Relaxed structures from a DFT study of the (101)[010] symmetric tilt grain boundary in rutile TiO2

They can include metastable forms and reference structures, such as a clean host or a free molecule. Learned potentials proposed many of the starting structures, and made any amorphous part.

One form of the boundary (52 O and 26 Ti atoms), relaxed in r2SCAN:
78
Lattice="4.5963 0 0 0 5.4632 0 0 -1.5949 32.0684" pbc="T T T"
Ti 2.298 0 0
Ti 0 2.732 0
O 3.216 1.532 0.778
O 3.678 4.263 0.778
O 1.366 0.059 1.703
O 0.932 2.79 1.703
Ti 2.291 1.598 2.487
Ti 0.007 4.329 2.487
O 3.63 0.333 3.28
O 3.265 3.065 3.28
O 1.278 1.692 4.146
O 1.02 4.424 4.146
Ti 0.002 0.6 4.957
Ti 2.296 3.332 4.957
O 3.351 1.727 5.776
O 3.544 4.458 5.776
O 1.05 0.276 6.573
O 1.248 3.007 6.573
Ti 2.298 1.397 7.395
Ti 0 4.128 7.395
O 3.546 0.276 8.217
O 3.349 3.008 8.217
O 1.245 1.727 9.014
O 1.053 4.459 9.014
Ti 4.593 0.6 9.833
Ti 2.301 3.332 9.833
O 3.317 1.692 10.644
O 3.577 4.424 10.644
O 0.965 0.335 11.511
O 1.333 3.067 11.511
Ti 2.304 1.595 12.304
Ti 4.59 4.327 12.304
O 3.227 0.056 13.086
O 3.668 2.788 13.086
O 1.386 1.534 14.017
O 0.912 4.265 14.017
Ti 2.304 0.014 14.793
Ti 4.59 2.745 14.793
O 3.686 1.186 15.558
O 3.208 3.918 15.558
O 1.388 -0.05 16.51
O 0.91 2.682 16.51
Ti 0.006 1.123 17.276
Ti 2.292 3.854 17.276
O 3.684 -0.397 18.051
O 3.211 2.335 18.051
O 0.929 1.081 18.982
O 1.369 3.812 18.982
Ti 0.006 -0.459 19.765
Ti 2.292 2.273 19.765
O 3.264 0.801 20.557
O 3.631 3.533 20.557
O 1.019 -0.556 21.425
O 1.279 2.176 21.425
Ti 2.295 0.536 22.235
Ti 0.003 3.268 22.235
O 3.544 -0.591 23.055
O 3.351 2.141 23.055
O 1.248 0.861 23.851
O 1.051 3.592 23.851
Ti 0 -0.26 24.673
Ti 2.299 2.471 24.673
O 3.349 0.861 25.496
O 3.546 3.592 25.496
O 1.052 -0.59 26.292
O 1.246 2.142 26.292
Ti 2.3 0.536 27.112
Ti 4.594 3.268 27.112
O 3.576 -0.556 27.922
O 3.318 2.176 27.922
O 1.331 0.803 28.788
O 0.967 3.535 28.788
Ti 4.589 -0.461 29.581
Ti 2.305 2.271 29.581
O 3.664 1.078 30.366
O 3.23 3.81 30.366
O 0.918 -0.395 31.291
O 1.38 2.336 31.291

One form of the boundary (60 O and 30 Ti atoms), relaxed in r2SCAN:
90
Lattice="4.5963 0 0 0 5.4632 0 0 0.7507 37.0419" pbc="T T T"
Ti 2.298 0 0
Ti 0 2.732 0
O 3.215 1.533 0.779
O 3.68 4.264 0.779
O 1.366 0.059 1.702
O 0.933 2.791 1.702
Ti 2.293 1.585 2.489
Ti 0.006 4.317 2.489
O 3.625 0.33 3.277
O 3.27 3.061 3.277
O 1.271 1.702 4.149
O 1.028 4.433 4.149
Ti 0.001 0.601 4.955
Ti 2.297 3.332 4.955
O 3.332 1.707 5.766
O 3.563 4.439 5.766
O 0.993 0.316 6.613
O 1.306 3.047 6.613
Ti 2.294 1.547 7.413
Ti 0.004 4.279 7.413
O 3.613 2.847 8.229
O 3.282 5.578 8.229
O 1.28 1.479 9.066
O 1.018 4.21 9.066
Ti 0.002 2.568 9.887
Ti 2.296 5.3 9.887
O 3.357 1.437 10.704
O 3.537 4.168 10.704
O 1.061 2.907 11.504
O 1.237 5.638 11.504
Ti 2.302 1.773 12.321
Ti 4.592 4.505 12.321
O 3.58 2.862 13.131
O 3.314 5.594 13.131
O 1.335 1.511 13.999
O 0.963 4.243 13.999
Ti 4.59 2.77 14.791
Ti 2.304 5.501 14.791
O 3.668 1.229 15.572
O 3.226 3.96 15.572
O 0.913 2.707 16.505
O 1.386 5.438 16.505
Ti 4.591 1.186 17.279
Ti 2.304 3.917 17.279
O 3.208 2.359 18.045
O 3.687 5.091 18.045
O 0.91 1.123 18.997
O 1.389 3.855 18.997
Ti 2.293 2.297 19.763
Ti 0.005 5.028 19.763
O 3.211 0.776 20.537
O 3.684 3.507 20.537
O 1.37 2.254 21.47
O 0.928 4.985 21.47
Ti 2.292 0.713 22.251
Ti 0.006 3.444 22.251
O 3.633 1.971 23.043
O 3.261 4.703 23.043
O 1.282 0.62 23.911
O 1.016 3.351 23.911
Ti 0.004 1.709 24.721
Ti 2.294 4.44 24.721
O 3.359 0.576 25.537
O 3.536 3.307 25.537
O 1.059 2.045 26.338
O 1.239 4.777 26.338
Ti 2.3 0.914 27.155
Ti 4.594 3.646 27.155
O 3.578 2.004 27.976
O 3.316 4.735 27.976
O 1.315 0.636 28.813
O 0.983 3.367 28.813
Ti 4.592 1.935 29.629
Ti 2.302 4.667 29.629
O 3.291 3.166 30.429
O 3.604 5.898 30.429
O 1.033 1.775 31.276
O 1.265 4.507 31.276
Ti 2.3 2.881 32.087
Ti 4.595 5.613 32.087
O 3.569 1.781 32.893
O 3.326 4.512 32.893
O 1.326 3.153 33.764
O 0.972 5.884 33.764
Ti 4.591 1.897 34.553
Ti 2.304 4.629 34.553
O 3.664 3.423 35.34
O 3.231 6.155 35.34
O 0.916 1.95 36.263
O 1.382 4.681 36.263

One form of the boundary (48 O and 24 Ti atoms), relaxed in r2SCAN:
72
Lattice="4.5963 0 0 0 5.4632 0 0 0 29.7548" pbc="T T T"
Ti 2.298 0 0
Ti 0 2.732 0
O 1.393 1.547 0.762
O 0.905 4.279 0.762
O 3.204 0.047 1.721
O 3.69 2.778 1.721
Ti 2.303 1.608 2.484
Ti 4.592 4.339 2.484
O 0.91 0.4 3.26
O 1.388 3.131 3.26
O 3.227 1.65 4.19
O 3.668 4.382 4.19
Ti 4.591 0.444 4.975
Ti 2.304 3.176 4.975
O 0.971 1.926 5.76
O 1.327 4.658 5.76
O 3.567 0.567 6.636
O 3.327 3.299 6.636
Ti 0 2.197 7.439
Ti 2.298 4.928 7.439
O 1.029 0.567 8.241
O 1.269 3.299 8.241
O 3.625 1.926 9.117
O 3.269 4.658 9.117
Ti 0.005 0.444 9.902
Ti 2.293 3.176 9.902
O 1.37 1.65 10.688
O 0.928 4.382 10.688
O 3.687 0.4 11.617
O 3.208 3.131 11.617
Ti 2.294 1.608 12.393
Ti 0.005 4.339 12.393
O 1.392 0.047 13.156
O 0.906 2.778 13.156
O 3.203 1.547 14.115
O 3.692 4.279 14.115
Ti 2.298 0 14.877
Ti 0 2.732 14.877
O 0.905 1.184 15.64
O 1.393 3.916 15.64
O 3.69 2.685 16.599
O 3.204 5.416 16.599
Ti 4.592 1.124 17.361
Ti 2.303 3.855 17.361
O 1.388 2.332 18.138
O 0.91 5.064 18.138
O 3.668 1.081 19.067
O 3.227 3.813 19.067
Ti 2.304 2.287 19.853
Ti 4.591 5.019 19.853
O 1.327 0.806 20.638
O 0.971 3.537 20.638
O 3.327 2.164 21.513
O 3.567 4.896 21.513
Ti 2.298 0.535 22.316
Ti 0 3.267 22.316
O 1.269 2.164 23.119
O 1.029 4.896 23.119
O 3.269 0.806 23.995
O 3.625 3.537 23.995
Ti 2.293 2.287 24.78
Ti 0.005 5.019 24.78
O 0.928 1.081 25.565
O 1.37 3.813 25.565
O 3.208 2.332 26.495
O 3.687 5.064 26.495
Ti 0.005 1.124 27.271
Ti 2.294 3.855 27.271
O 0.906 2.685 28.033
O 1.392 5.416 28.033
O 3.692 1.184 28.992
O 3.203 3.916 28.992

The cleaved cell (48 O and 24 Ti atoms), relaxed in r2SCAN:
72
Lattice="4.5963 0 0 0 5.4632 0 0 0 42.7548" pbc="T T F"
O 3.289 0.852 7.005
O 3.609 3.584 7.005
Ti 4.366 2.157 7.807
Ti 2.531 4.889 7.807
O 0.912 0.482 8.458
O 1.389 3.213 8.458
O 3.68 2.014 9.483
O 3.218 4.745 9.483
Ti 0.132 0.408 10.158
Ti 2.17 3.139 10.158
O 1.402 1.621 10.965
O 0.899 4.352 10.965
O 3.711 0.414 11.93
O 3.186 3.146 11.93
Ti 2.364 1.657 12.725
Ti 4.534 4.388 12.725
O 1.401 0.027 13.456
O 0.9 2.759 13.456
O 3.203 1.539 14.425
O 3.695 4.27 14.425
Ti 0.045 2.7 15.163
Ti 2.256 5.431 15.163
O 0.904 1.167 15.941
O 1.397 3.898 15.941
O 3.695 2.67 16.902
O 3.203 5.401 16.902
Ti 4.567 1.141 17.679
Ti 2.331 3.872 17.679
O 1.39 2.315 18.441
O 0.912 5.046 18.441
O 3.668 1.065 19.372
O 3.23 3.797 19.372
Ti 2.284 2.248 20.146
Ti 0.017 4.979 20.146
O 1.329 0.788 20.94
O 0.972 3.519 20.94
O 3.328 2.145 21.817
O 3.57 4.876 21.817
Ti 2.322 0.52 22.627
Ti 4.576 3.252 22.627
O 1.269 2.153 23.422
O 1.032 4.885 23.422
O 3.271 0.794 24.298
O 3.627 3.525 24.298
Ti 2.266 2.283 25.074
Ti 0.035 5.014 25.074
O 0.929 1.067 25.87
O 1.372 3.799 25.87
O 3.211 2.318 26.8
O 3.687 5.049 26.8
Ti 4.559 1.107 27.588
Ti 2.339 3.839 27.588
O 0.911 2.672 28.333
O 1.39 5.403 28.333
O 3.695 1.167 29.294
O 3.202 3.898 29.294
Ti 2.238 0.066 30.028
Ti 0.063 2.797 30.028
O 1.411 1.548 30.826
O 0.89 4.28 30.826
O 3.199 0.026 31.788
O 3.698 2.758 31.788
Ti 2.429 1.543 32.597
Ti 4.468 4.274 32.597
O 0.921 0.416 33.272
O 1.38 3.147 33.272
O 3.211 1.618 34.297
O 3.687 4.349 34.297
Ti 0.233 0.558 34.948
Ti 2.068 3.29 34.948
O 0.991 1.986 35.749
O 1.31 4.718 35.749
